Relaxed surfaces of Cs2V5O13 (I4mm)

Miller indices refer to the conventional cell with roughly a = 7.8 Å, c = 11.6 Å. A slab's termination, or an adsorbate's site, needn't be the most stable one. Unless it was free, the lattice is the bulk crystal's, which may come from another functional.

A (110) slab (4 Cs, 26 O and 10 V atoms), relaxed in r2SCAN+U with the first 28 atoms held:
40
Lattice="8.0577 0 0 0.4832 8.0432 0 0 0 29.197" pbc="T T F"
V 0.896 0.844 10.586
O 4.828 1.288 10.586
O 8.034 2.557 10.586
V 8.107 4.253 10.586
O 1.575 4.742 10.586
V 4.731 7.837 10.586
O 8.277 7.794 10.586
O 3.035 7.867 10.586
O 7.276 4.829 12.059
O 5.256 6.973 12.059
O 1.264 1.19 12.464
O 3.202 3.015 12.958
V 6.419 6.045 13.048
Cs 6.167 2.013 13.348
Cs 2.379 6.035 13.348
V 2.148 2.023 13.649
O 7.472 7.037 13.738
O 5.535 5.212 14.232
O 3.005 0.807 14.637
O 0.986 2.952 14.637
V 3.836 0.231 16.11
O 5.362 0.72 16.11
V 0.461 3.815 16.11
O 4.006 3.773 16.11
O 6.822 3.845 16.11
V 5.167 4.866 16.11
O 1.041 5.31 16.11
O 4.247 6.579 16.11
O 5.71 5.509 6.913
O 7.782 7.071 7.563
Cs 2.615 5.856 7.89
V 6.562 6.151 8.128
O 7.305 4.825 9.157
O 5.278 6.986 9.162
O 3.035 0.803 17.538
O 1.008 2.963 17.534
V 2.293 2.129 18.567
Cs 6.404 1.835 18.805
O 3.514 3.049 19.132
O 1.442 1.487 19.783

A (110) slab with OH added as an adsorbate (4 Cs, 1 H, 27 O and 10 V atoms, net moment 1 μB), relaxed in r2SCAN+U with the first 14 atoms held:
42
Lattice="8.0577 0 0 0.4832 8.0432 0 0 0 29.197" pbc="T T F"
O 5.71 5.509 6.913
O 7.782 7.071 7.564
Cs 2.615 5.856 7.891
V 6.562 6.151 8.129
O 7.305 4.825 9.158
O 5.278 6.986 9.162
V 0.896 0.844 10.587
O 4.828 1.288 10.587
O 8.034 2.557 10.587
V 8.107 4.253 10.587
O 1.575 4.742 10.587
V 4.731 7.837 10.587
O 8.277 7.794 10.587
O 3.035 7.867 10.587
O 7.289 4.841 12.077
O 5.24 6.972 12.083
O 1.184 1.088 12.46
O 3.103 2.936 12.91
V 6.451 6.084 13.043
Cs 6.072 2.017 13.319
Cs 2.379 5.988 13.314
V 2.061 1.959 13.635
O 7.512 7.12 13.653
O 5.626 5.278 14.292
O 2.942 0.774 14.639
O 0.882 2.918 14.569
O 3.908 3.745 15.786
O 0.85 5.343 15.916
V 0.344 3.836 16.014
O 4.194 6.47 16.044
V 3.716 0.151 16.135
O 6.67 3.781 16.079
V 5.047 4.793 16.117
O 5.229 0.688 16.223
O 0.974 3.042 17.442
O 2.817 0.723 17.512
O 5.111 4.815 17.888
H 4.388 4.274 18.321
V 2.193 2.153 18.471
Cs 6.377 1.968 18.822
O 3.459 3.084 18.965
O 1.352 1.619 19.735

A (110) slab with O added as an adsorbate (4 Cs, 27 O and 10 V atoms), relaxed in r2SCAN+U with the first 14 atoms held:
41
Lattice="8.0577 0 0 0.4832 8.0432 0 0 0 29.197" pbc="T T F"
O 5.71 5.509 6.913
O 7.782 7.071 7.564
Cs 2.615 5.856 7.891
V 6.562 6.151 8.129
O 7.305 4.825 9.158
O 5.278 6.986 9.162
V 0.896 0.844 10.587
O 4.828 1.288 10.587
O 8.034 2.557 10.587
V 8.107 4.253 10.587
O 1.575 4.742 10.587
V 4.731 7.837 10.587
O 8.277 7.794 10.587
O 3.035 7.867 10.587
O 7.312 4.851 12.078
O 5.231 6.979 12.079
O 1.178 1.076 12.479
V 6.36 6.003 13.043
O 3.059 2.924 13.051
Cs 2.288 5.983 13.261
Cs 6.073 1.938 13.372
V 2.018 1.909 13.719
O 7.343 6.988 13.839
O 5.404 5.08 14.115
O 2.916 0.682 14.715
O 0.84 2.791 14.689
V 5.022 4.673 15.946
O 0.969 5.32 15.875
O 3.972 3.458 16.028
V 0.398 3.847 16.117
O 6.738 3.86 16.225
V 3.679 0.248 16.259
O 5.209 0.699 16.317
O 4.104 6.44 16.325
O 5.038 5.937 17.335
O 2.813 0.805 17.619
O 1.015 3.145 17.582
V 2.148 2.195 18.674
Cs 6.269 2.151 18.943
O 3.395 3.002 19.317
O 1.199 1.601 19.837

A (110) slab with O added as an adsorbate (4 Cs, 27 O and 10 V atoms, net moment 2 μB), relaxed in r2SCAN+U with the first 14 atoms held:
41
Lattice="8.0577 0 0 0.4832 8.0432 0 0 0 29.197" pbc="T T F"
O 5.71 5.509 6.913
O 7.782 7.071 7.564
Cs 2.615 5.856 7.891
V 6.562 6.151 8.129
O 7.305 4.825 9.158
O 5.278 6.986 9.162
V 0.896 0.844 10.587
O 4.828 1.288 10.587
O 8.034 2.557 10.587
V 8.107 4.253 10.587
O 1.575 4.742 10.587
V 4.731 7.837 10.587
O 8.277 7.794 10.587
O 3.035 7.867 10.587
O 7.297 4.839 12.083
O 5.246 6.968 12.078
O 1.177 1.089 12.464
O 3.106 2.918 13
V 6.404 6.035 13.038
Cs 2.341 5.971 13.33
Cs 6.061 1.955 13.414
V 2.053 1.919 13.68
O 7.427 7.037 13.753
O 5.49 5.16 14.197
O 2.926 0.708 14.653
O 0.896 2.842 14.664
O 0.917 5.318 15.918
V 5.101 4.844 16.037
O 3.964 3.727 16.066
V 0.389 3.825 16.09
O 6.689 3.789 16.09
O 4.169 6.427 16.128
V 3.632 0.136 16.211
O 5.117 0.724 16.35
O 2.646 0.651 17.516
O 0.96 3.11 17.549
O 5.768 5.151 17.678
V 1.95 1.972 18.625
Cs 6.069 2.27 18.98
O 3.162 2.699 19.409
O 0.894 1.355 19.675

A (110) slab with O2H added as an adsorbate (4 Cs, 1 H, 28 O and 10 V atoms, net moment 1 μB), relaxed in r2SCAN+U with the first 14 atoms held:
43
Lattice="8.0577 0 0 0.4832 8.0432 0 0 0 29.197" pbc="T T F"
O 5.71 5.509 6.913
O 7.782 7.071 7.564
Cs 2.615 5.856 7.891
V 6.562 6.151 8.129
O 7.305 4.825 9.158
O 5.278 6.986 9.162
V 0.896 0.844 10.587
O 4.828 1.288 10.587
O 8.034 2.557 10.587
V 8.107 4.253 10.587
O 1.575 4.742 10.587
V 4.731 7.837 10.587
O 8.277 7.794 10.587
O 3.035 7.867 10.587
O 7.3 4.845 12.081
O 5.238 6.966 12.081
O 1.178 1.1 12.46
O 3.089 2.968 12.95
V 6.392 6.025 13.049
Cs 2.334 6.005 13.326
Cs 6.069 1.965 13.373
V 2.058 1.961 13.651
O 7.404 7.029 13.782
O 5.498 5.128 14.197
O 2.964 0.771 14.613
O 0.891 2.874 14.638
O 3.929 3.742 15.958
O 0.966 5.307 15.961
O 4.291 6.484 15.992
V 0.392 3.826 16.084
O 6.699 3.839 16.088
V 5.095 4.804 16.062
V 3.672 0.157 16.152
O 5.129 0.801 16.369
O 2.624 0.568 17.463
O 0.956 3.036 17.521
O 5.196 4.944 17.904
O 6.387 5.708 18.151
V 1.965 1.895 18.567
Cs 6.156 2.208 18.912
H 6.11 6.208 18.931
O 3.209 2.612 19.316
O 0.929 1.284 19.651

A (110) slab with O2H added as an adsorbate (4 Cs, 1 H, 28 O and 10 V atoms, net moment 1 μB), relaxed in r2SCAN+U with the first 14 atoms held:
43
Lattice="8.0577 0 0 0.4832 8.0432 0 0 0 29.197" pbc="T T F"
O 5.71 5.509 6.913
O 7.782 7.071 7.564
Cs 2.615 5.856 7.891
V 6.562 6.151 8.129
O 7.305 4.825 9.158
O 5.278 6.986 9.162
V 0.896 0.844 10.587
O 4.828 1.288 10.587
O 8.034 2.557 10.587
V 8.107 4.253 10.587
O 1.575 4.742 10.587
V 4.731 7.837 10.587
O 8.277 7.794 10.587
O 3.035 7.867 10.587
O 7.285 4.837 12.077
O 5.234 6.962 12.081
O 1.197 1.107 12.455
O 3.121 2.988 12.824
V 6.383 6.017 13.057
Cs 6.105 2.001 13.329
Cs 2.339 6.027 13.307
V 2.108 2.011 13.587
O 7.409 7.017 13.778
O 5.491 5.133 14.213
O 3.037 0.853 14.577
O 0.964 2.968 14.55
O 4.008 3.675 15.893
O 4.294 6.543 15.909
V 0.418 3.855 16.019
O 6.764 3.885 15.981
O 1.013 5.334 16.012
V 3.787 0.213 16.071
V 5.065 4.843 16.1
O 5.293 0.758 16.212
O 0.942 2.957 17.446
O 2.852 0.704 17.459
O 5.644 4.792 17.853
O 4.299 5.2 18.079
H 3.868 4.33 18.443
V 2.156 2.065 18.452
Cs 6.342 1.895 18.838
O 3.389 3.036 18.993
O 1.322 1.463 19.688

A (110) slab (4 Cs, 26 O and 10 V atoms), relaxed in r2SCAN+U with the first 14 atoms held:
40
Lattice="8.0577 0 0 0.4832 8.0432 0 0 0 29.197" pbc="T T F"
O 5.71 5.509 6.913
O 7.782 7.071 7.564
Cs 2.615 5.856 7.891
V 6.562 6.151 8.129
O 7.305 4.825 9.158
O 5.278 6.986 9.162
V 0.896 0.844 10.587
O 4.828 1.288 10.587
O 8.034 2.557 10.587
V 8.107 4.253 10.587
O 1.575 4.742 10.587
V 4.731 7.837 10.587
O 8.277 7.794 10.587
O 3.035 7.867 10.587
O 7.312 4.848 12.076
O 5.241 6.982 12.08
O 1.151 1.075 12.485
V 6.342 5.975 13.042
O 3.014 2.921 13.079
Cs 6.035 1.909 13.343
Cs 2.3 5.999 13.292
V 1.977 1.9 13.744
O 7.305 6.922 13.905
O 5.366 4.997 14.054
O 2.873 0.679 14.699
O 0.763 2.8 14.711
O 3.892 3.649 15.934
V 5.042 4.755 15.897
O 1.093 5.278 15.939
V 0.41 3.852 16.143
V 3.743 0.173 16.206
O 4.441 6.496 16.219
O 5.196 0.864 16.259
O 6.736 4.061 16.355
O 2.805 0.662 17.576
O 1.021 3.063 17.56
V 2.201 2.079 18.592
Cs 6.349 2 18.915
O 3.482 2.895 19.168
O 1.286 1.521 19.802
